Relaxed structures: F-43m ZnSe(100) on P4mm BaTiO3(100)

2 cells of ZnSe(100) on 2 of BaTiO3(100), with [001] along [011]; the film is strained by +1.2% and −0.4% in the plane and −0.4% along its normal. The learned potential PET-MAD placed the film on the substrate, for up to three pairs of terminations. DFT then relaxed up to 6 Å on each side of the interface, with the rest of the substrate held and the rest of the film rigid, and the same atoms of each slab alone.

The interface (10 Ba, 30 O, 14 Se, 10 Ti and 14 Zn atoms), relaxed in r2SCAN+rVV10:
78
Lattice="3.9762 4.0379 0 -3.9762 4.0379 0 0 0 51.2" pbc="T T F"
Ba 0.01 0.02 6.849
Ba 0.01 4.058 6.849
O -1.995 6.006 6.804
O 1.981 6.006 6.804
O -0.008 1.98 8.715
Ti -1.972 2.074 8.697
Ti 2.004 2.074 8.697
O -1.99 3.969 8.707
O 1.986 3.969 8.707
O -0.008 6.018 8.715
O -1.99 6.01 10.744
O 1.986 6.01 10.744
Ba 0.004 0.014 10.754
Ba 0.004 4.052 10.754
O 0 1.974 12.715
Ti -1.988 2.087 12.715
Ti 1.988 2.087 12.715
O -1.988 3.953 12.715
O 1.988 3.953 12.715
O 0 6.012 12.715
Ba 0 0.013 14.703
Ba 0 4.051 14.703
O -1.988 6.012 14.703
O 1.988 6.012 14.703
O 0 1.974 16.691
Ti -1.988 2.087 16.691
Ti 1.988 2.087 16.691
O -1.988 3.953 16.691
O 1.988 3.953 16.691
O 0 6.012 16.691
Ba 0 0.013 18.679
Ba 0 4.051 18.679
O -1.988 6.012 18.679
O 1.988 6.012 18.679
O 0.038 1.966 20.674
Ti -2.043 2.101 20.653
Ti 1.926 2.099 20.658
O -1.971 3.942 20.662
O 2.003 3.941 20.664
O 0.041 6.008 20.658
Ba -0.006 4.086 22.695
O -1.959 5.998 22.653
O 1.984 6.002 22.656
Ba -0.012 8.061 22.706
O 0.007 1.955 24.535
Ti -1.91 2.137 24.568
Ti 1.885 2.129 24.572
O -1.971 3.9 24.614
O 1.983 3.89 24.615
O 0.023 5.967 24.7
Zn 0.013 5.816 26.618
Se -1.76 1.825 27.36
Se 1.789 1.824 27.361
Zn -1.982 3.833 28.748
Zn 2.01 3.836 28.747
Se 0.015 3.869 30.169
Se 0.014 7.883 30.18
Zn 0.016 1.843 31.553
Zn 0.016 5.873 31.568
Se -1.973 5.875 32.977
Se 2.004 5.875 32.977
Zn -1.973 3.856 34.37
Zn 2.003 3.856 34.37
Se 0.016 3.857 35.789
Se 0.016 7.894 35.789
Zn 0.015 1.837 37.181
Zn 0.015 5.875 37.181
Se -1.973 5.875 38.601
Se 2.004 5.875 38.601
Zn -1.973 3.856 39.993
Zn 2.003 3.856 39.993
Se 0.005 3.856 41.416
Se 0.024 7.893 41.413
Zn 0.016 1.836 42.823
Zn 0.016 5.876 42.825
Se 2.003 2.062 44.293
Se 2.005 5.654 44.293
Zn -1.983 3.858 44.401

The strained slab of F-43m ZnSe(100) alone (14 Se and 14 Zn atoms), relaxed in r2SCAN+rVV10:
28
Lattice="3.9762 4.0379 0 -3.9762 4.0379 0 0 0 30.24" pbc="T T F"
Zn 0.016 5.882 6.503
Se -1.724 1.841 6.628
Se 1.757 1.841 6.63
Zn -1.968 3.86 8.072
Zn 2.005 3.86 8.073
Se 0.018 3.876 9.512
Se 0.019 7.881 9.509
Zn 0.023 1.839 10.888
Zn 0.024 5.88 10.907
Se -1.965 5.877 12.313
Se 2.011 5.877 12.313
Zn -1.966 3.858 13.706
Zn 2.01 3.858 13.706
Se 0.023 3.858 15.125
Se 0.023 7.896 15.125
Zn 0.022 1.839 16.518
Zn 0.022 5.877 16.518
Se -1.965 5.877 17.937
Se 2.011 5.877 17.937
Zn -1.966 3.858 19.329
Zn 2.01 3.858 19.329
Se 0.031 7.895 20.749
Se 0.012 3.857 20.752
Zn 0.023 1.837 22.159
Zn 0.023 5.877 22.161
Se 2.01 2.064 23.629
Se 2.013 5.655 23.629
Zn -1.976 3.859 23.737

The interface (10 Ba, 30 O, 14 Se, 10 Ti and 14 Zn atoms), relaxed in r2SCAN+rVV10:
78
Lattice="3.9762 4.0379 0 -3.9762 4.0379 0 0 0 51.2" pbc="T T F"
O 0.096 1.929 6.674
O -1.941 3.887 6.696
O 2.035 3.887 6.696
O 0.096 5.967 6.674
Ti -2.064 2.096 6.806
Ti 1.912 2.096 6.806
Ba -0.019 4.047 8.607
Ba 3.957 4.047 8.607
O -1.966 6.004 8.686
O 2.011 6.004 8.686
O 0.048 1.962 10.674
Ti -2.057 2.101 10.691
Ti 1.919 2.101 10.691
O -1.969 3.935 10.676
O 2.007 3.935 10.676
O 0.048 6 10.674
Ba 0 0.013 12.659
Ba 0 4.051 12.659
O -1.988 6.012 12.659
O 1.988 6.012 12.659
O 0 1.974 14.647
Ti -1.988 2.087 14.647
Ti 1.988 2.087 14.647
O -1.988 3.953 14.647
O 1.988 3.953 14.647
O 0 6.012 14.647
Ba 0 0.013 16.636
Ba 0 4.051 16.636
O -1.988 6.012 16.636
O 1.988 6.012 16.636
O 0 1.974 18.624
Ti -1.988 2.087 18.624
Ti 1.988 2.087 18.624
O -1.988 3.953 18.624
O 1.988 3.953 18.624
O 0 6.012 18.624
Ba -0.003 0.011 20.602
Ba -0.004 4.048 20.602
O -1.985 6.017 20.632
O 1.992 6.004 20.567
O 0.035 1.977 22.616
Ti 1.97 2.068 22.573
O 1.993 3.937 22.632
O -1.983 3.993 22.643
O -0.011 6.014 22.618
Ti -2.01 2.082 22.663
O 2 5.984 24.454
Ba -0.011 0.013 24.57
Ba -0.001 4.047 24.568
O -1.985 6.025 24.689
Zn 1.99 2.021 26.617
Se -0.169 2.039 27.51
Se 0.175 6.077 27.507
Zn 0.002 0.019 28.94
Zn 0.006 4.058 28.94
Se -1.984 4.064 30.35
Se 1.992 4.053 30.352
Zn -1.983 2.04 31.733
Zn 1.993 2.038 31.74
Se 0.005 2.039 33.152
Se 0.004 6.077 33.152
Zn 0.004 0.02 34.544
Zn 0.004 4.058 34.544
Se -1.984 4.058 35.964
Se 1.993 4.058 35.964
Zn -1.984 2.039 37.356
Zn 1.992 2.039 37.356
Se 0.005 2.039 38.776
Se 0.004 6.077 38.776
Zn 0.004 0.02 40.168
Zn 0.004 4.058 40.168
Se -1.994 4.057 41.59
Se 2.001 4.057 41.588
Zn -1.983 2.037 42.997
Zn 1.993 2.039 43
Se 0.004 2.264 44.468
Se 0.006 5.855 44.467
Zn -0.006 0.021 44.576

The interface (10 Ba, 30 O, 14 Se, 10 Ti and 14 Zn atoms), relaxed in r2SCAN+rVV10:
78
Lattice="3.9762 4.0379 0 -3.9762 4.0379 0 0 0 56" pbc="T T F"
O 0.096 1.929 7.565
O -1.941 3.887 7.587
O 2.035 3.887 7.587
O 0.096 5.967 7.565
Ti -2.064 2.096 7.698
Ti 1.912 2.096 7.698
Ba -0.019 4.047 9.498
Ba 3.957 4.047 9.498
O -1.966 6.004 9.578
O 2.011 6.004 9.578
O 0.048 1.962 11.565
Ti -2.057 2.101 11.583
Ti 1.919 2.101 11.583
O -1.969 3.935 11.568
O 2.007 3.935 11.568
O 0.048 6 11.565
Ba 0 0.013 13.551
Ba 0 4.051 13.551
O -1.988 6.012 13.551
O 1.988 6.012 13.551
O 0 1.974 15.539
Ti -1.988 2.087 15.539
Ti 1.988 2.087 15.539
O -1.988 3.953 15.539
O 1.988 3.953 15.539
O 0 6.012 15.539
Ba 0 0.013 17.527
Ba 0 4.051 17.527
O -1.988 6.012 17.527
O 1.988 6.012 17.527
O 0 1.974 19.515
Ti -1.988 2.087 19.515
Ti 1.988 2.087 19.515
O -1.988 3.953 19.515
O 1.988 3.953 19.515
O 0 6.012 19.515
Ba 0 0.011 21.483
Ba -0.002 4.049 21.483
O -1.987 6.009 21.474
O 1.989 6.013 21.476
O 0.005 1.981 23.506
Ti -1.996 2.073 23.537
Ti 1.98 2.078 23.542
O -1.986 3.97 23.523
O 1.99 3.97 23.503
O 0.004 6.02 23.505
Ba -0.005 0.02 25.401
Ba -0.002 4.058 25.401
O -1.985 6.023 25.423
O 1.991 5.987 25.414
Se -1.987 3.492 28.302
Zn -1.985 5.029 30.019
Zn 1.991 6.03 30.044
Se 0.009 1.507 31.348
Se -0.003 5.545 31.348
Zn 0.033 3.527 32.762
Zn -0.026 7.565 32.762
Se -1.985 3.525 34.157
Se 1.991 3.526 34.188
Zn -1.985 5.545 35.565
Zn 1.991 5.545 35.565
Se 0.004 1.507 36.985
Se 0.003 5.545 36.985
Zn 0.003 3.526 38.377
Zn 0.003 7.564 38.377
Se -1.985 3.526 39.797
Se 1.992 3.526 39.797
Zn -1.985 5.545 41.189
Zn 1.991 5.545 41.189
Se 0.004 1.507 42.609
Se 0.003 5.545 42.609
Zn 0.005 3.505 43.996
Zn 0.003 7.584 43.992
Se -1.986 3.531 45.43
Se 1.994 3.528 45.432
Zn -1.496 5.55 46.733
Zn 1.505 5.553 46.727
Se 0.007 5.529 48.458

The strained slab of F-43m ZnSe(100) alone (14 Se and 14 Zn atoms), relaxed in r2SCAN+rVV10:
28
Lattice="3.9762 4.0379 0 -3.9762 4.0379 0 0 0 33.6" pbc="T T F"
Se -1.995 3.518 6.728
Zn -1.986 5.03 8.445
Zn 1.987 6.048 8.448
Se 0.001 1.502 9.768
Se -0.002 5.542 9.771
Zn 0.033 3.522 11.177
Zn -0.027 7.561 11.18
Se -1.985 3.519 12.577
Se 1.99 3.52 12.608
Zn -1.982 5.538 13.979
Zn 1.994 5.538 13.979
Se 0.007 1.501 15.399
Se 0.006 5.538 15.399
Zn 0.006 3.519 16.791
Zn 0.006 7.557 16.791
Se -1.982 3.52 18.211
Se 1.995 3.52 18.211
Zn -1.982 5.538 19.603
Zn 1.994 5.538 19.603
Se 0.007 1.501 21.023
Se 0.006 5.538 21.023
Zn 0.008 3.499 22.41
Zn 0.006 7.578 22.407
Se -1.983 3.525 23.845
Se 1.997 3.522 23.846
Zn -1.493 5.543 25.147
Zn 1.508 5.546 25.141
Se 0.01 5.522 26.872
